Relaxed point defects in CdSe (F-43m)

Each is one defect in a periodic cell, named by the atoms that it adds and removes. Nearby atoms may have rearranged, and its site needn't be the most stable one. Unless it was free, the lattice is the bulk crystal's, which may come from another functional.

One interstitial Sb atom (Cd27SbSe27, charge -1), loosely relaxed in r2SCAN:
55
Lattice="9.2015 0 -9.2015 0 9.2015 -9.2015 9.2015 9.2015 0" pbc="T T T"
Se 14.192 13.913 -16.975
Se 16.947 16.974 -16.873
Sb 10.291 10.54 -16.34
Cd 12.127 14.853 -15.493
Cd 9.22 6.194 -15.344
Cd 15.21 18.214 -15.298
Cd 8.696 12.229 -14.847
Se 10.749 7.804 -13.91
Se 13.643 16.568 -13.907
Se 13.918 10.868 -13.757
Se 16.911 13.842 -13.821
Se 10.567 13.706 -13.6
Se 7.303 10.458 -13.477
Cd 12.281 18.252 -12.387
Cd 15.411 9.298 -12.271
Cd 15.292 15.304 -12.262
Cd 9.151 9.041 -12.189
Cd 12.207 12.217 -12.2
Cd 9.165 15.37 -12.189
Cd 5.96 12.244 -12.102
Se 10.85 4.773 -11.138
Se 13.876 7.715 -10.799
Se 16.893 10.86 -10.777
Se 4.519 10.528 -10.68
Se 10.706 10.608 -10.706
Se 7.664 13.732 -10.739
Se 13.766 13.748 -10.697
Se 10.741 16.855 -10.723
Se 7.726 7.407 -10.635
Cd 6.234 9.079 -9.226
Cd 12.243 9.071 -9.186
Cd 9.218 12.223 -9.204
Cd 12.255 15.32 -9.179
Cd 9.3 5.728 -9.125
Cd 15.276 12.22 -9.134
Se 10.87 3.675 -7.894
Se 10.735 7.496 -7.688
Se 4.609 7.652 -7.674
Se 7.72 10.629 -7.683
Se 13.758 10.613 -7.653
Se 10.72 13.769 -7.655
Se 7.468 4.531 -7.515
Cd 9.251 9.068 -6.177
Cd 3.306 9.368 -6.164
Cd 6.279 12.286 -6.19
Cd 6.067 6.17 -6.08
Cd 12.269 12.223 -6.147
Se 4.596 4.539 -4.6
Se 7.656 7.661 -4.576
Se 10.744 10.637 -4.647
Cd 3.169 6.357 -3.307
Cd 0.077 3.092 -3.166
Cd 3.504 3.479 -0.452
Cd 0.072 0.145 -0.125
Cd 6.353 6.315 -0.086

One interstitial Sb atom (Cd27SbSe27, charge +1), relaxed in r2SCAN:
55
Lattice="9.2015 0 -9.2015 0 9.2015 -9.2015 9.2015 9.2015 0" pbc="T T T"
Se 10.702 10.707 -16.909
Se 13.852 13.705 -16.892
Se 16.837 16.848 -16.894
Cd 12.228 9.224 -15.324
Se 14.118 16.567 -14.267
Se 16.987 13.614 -13.873
Se 10.622 13.704 -13.91
Se 10.698 7.651 -13.834
Se 7.622 10.712 -13.828
Se 13.766 10.729 -13.797
Cd 6.416 6.071 -12.425
Cd 12.248 6.163 -12.288
Cd 9.212 9.229 -12.307
Cd 15.291 9.195 -12.269
Cd 12.222 12.3 -12.317
Sb 12.461 16.171 -12.115
Cd 3.477 9.634 -11.857
Se 10.708 4.616 -10.766
Se 7.666 7.675 -10.787
Se 10.735 10.737 -10.77
Se 16.784 10.801 -10.78
Se 13.749 13.948 -10.794
Se 13.793 7.637 -10.741
Se 7.643 13.715 -10.685
Se 10.291 16.602 -10.459
Se 4.918 11.083 -10.417
Cd 12.262 9.199 -9.25
Cd 6.136 3.162 -9.201
Cd 9.193 6.175 -9.234
Cd 18.228 9.322 -9.163
Cd 9.159 12.168 -9.186
Cd 12.16 3.158 -9.15
Cd 6.185 9.137 -9.147
Cd 2.898 6.085 -8.95
Se 13.753 10.804 -7.757
Se 7.649 4.661 -7.688
Se 4.54 7.672 -7.676
Se 10.751 7.655 -7.697
Se 7.755 10.595 -7.578
Se 10.663 13.628 -7.561
Cd 12.197 5.967 -6.298
Cd 15.369 9.335 -6.305
Cd 9.114 3.002 -6.217
Cd 6.099 6.176 -6.151
Cd 6.145 12.162 -6.168
Cd 9.173 15.33 -6.16
Cd 3.058 2.983 -6.039
Cd 9.312 9.127 -6.023
Se 4.567 4.621 -4.632
Se 7.633 7.655 -4.59
Se 10.918 10.545 -4.425
Cd 6.179 3.168 -3.172
Cd 0.104 2.972 -3.071
Cd 9.037 5.977 -3.136
Cd 6.116 6.108 -0.013

One interstitial Sb atom (Cd27SbSe27, atomic moments summing to 0.5 μB), loosely relaxed in r2SCAN:
55
Lattice="9.2015 0 -9.2015 0 9.2015 -9.2015 9.2015 9.2015 0" pbc="T T T"
Cd 15.313 15.315 -18.33
Se 13.779 13.669 -16.909
Se 16.922 16.853 -16.904
Se 10.713 10.697 -16.832
Cd 12.254 9.178 -15.309
Cd 9.157 12.219 -15.332
Cd 18.336 15.302 -15.29
Se 14.6 16.318 -14.601
Se 10.7 7.633 -13.793
Se 13.786 10.683 -13.767
Se 10.67 13.684 -13.794
Se 16.88 13.676 -13.769
Se 7.659 10.758 -13.712
Sb 12.723 16.445 -12.7
Cd 6.194 5.974 -12.168
Cd 12.252 6.16 -12.237
Cd 9.199 9.171 -12.243
Cd 15.333 9.185 -12.23
Cd 12.269 12.247 -12.232
Cd 9.19 15.276 -12.215
Cd 9.137 3.087 -12.128
Se 10.709 4.628 -10.699
Se 7.635 7.64 -10.723
Se 13.801 7.64 -10.69
Se 10.717 10.694 -10.707
Se 16.864 10.672 -10.671
Se 4.627 10.861 -10.67
Se 7.657 13.785 -10.665
Se 13.831 13.636 -10.606
Se 10.66 16.784 -10.634
Cd 12.17 3.056 -9.176
Cd 9.168 6.148 -9.162
Cd 0.023 9.163 -9.169
Cd 6.049 9.154 -9.222
Cd 12.256 9.176 -9.181
Cd 9.149 12.19 -9.168
Cd 12.242 15.257 -9.18
Cd 6.168 2.976 -9.099
Se 4.554 7.622 -7.662
Se 7.603 10.644 -7.67
Se 10.64 13.791 -7.681
Se 7.657 4.588 -7.631
Se 10.72 7.647 -7.632
Se 13.72 10.738 -7.619
Cd 6.262 0.204 -6.228
Cd 3.046 3.201 -6.166
Cd 12.205 5.992 -6.218
Cd 6.14 6.168 -6.122
Cd 9.158 9.162 -6.111
Cd 6.115 12.213 -6.117
Se 10.529 10.969 -4.74
Se 4.587 4.637 -4.588
Se 7.673 7.63 -4.545
Cd 3.067 0.629 -3.263
Cd 6.135 3.165 -3.039

One interstitial Sb atom (Cd27SbSe27, charge +2, atomic moments summing to 0.5 μB), relaxed in r2SCAN:
55
Lattice="9.2015 0 -9.2015 0 9.2015 -9.2015 9.2015 9.2015 0" pbc="T T T"
Se 13.862 13.665 -16.962
Se 10.678 10.761 -16.863
Se 16.772 16.845 -16.824
Cd 12.193 9.215 -15.337
Se 14.381 16.394 -14.314
Se 17.043 13.547 -13.951
Se 10.69 7.641 -13.829
Se 13.763 10.705 -13.823
Se 7.675 10.783 -13.76
Se 10.7 13.845 -13.819
Cd 6.717 5.989 -12.348
Cd 12.223 6.154 -12.275
Cd 9.23 9.216 -12.293
Cd 15.263 9.202 -12.254
Cd 12.203 12.214 -12.347
Sb 12.834 16.085 -12.274
Se 13.75 13.951 -10.885
Se 10.731 4.562 -10.753
Se 16.776 10.797 -10.766
Se 13.774 7.637 -10.74
Se 7.741 7.674 -10.709
Se 4.67 10.744 -10.669
Se 10.744 10.726 -10.749
Se 7.653 13.754 -10.706
Se 10.422 16.859 -10.469
Cd 12.233 3.055 -9.204
Cd 9.276 6.134 -9.195
Cd 6.123 9.118 -9.17
Cd 12.272 9.191 -9.237
Cd 9.171 12.199 -9.214
Cd 6.202 3.117 -9.127
Cd 8.933 0.145 -9.029
Cd 2.958 6.144 -9.009
Se 7.657 4.688 -7.657
Se 10.772 7.671 -7.661
Se 7.689 10.627 -7.687
Se 13.748 10.81 -7.733
Se 4.558 7.662 -7.635
Se 10.695 13.689 -7.649
Cd 12.255 5.965 -6.363
Cd 6.202 0.249 -6.226
Cd 6.119 12.144 -6.19
Cd 9.211 15.328 -6.188
Cd 3.066 3.064 -6.069
Cd 9.161 3.108 -6.138
Cd 6.088 6.155 -6.089
Cd 9.169 9.121 -6.119
Se 4.562 4.607 -4.583
Se 7.614 7.673 -4.568
Se 10.783 10.592 -4.6
Cd 6.107 3.122 -3.079
Cd 9.082 6.122 -3.053
Cd 9.287 12.176 -3.063
Cd 2.602 0.42 -2.448
Cd 6.115 6.127 -0.032
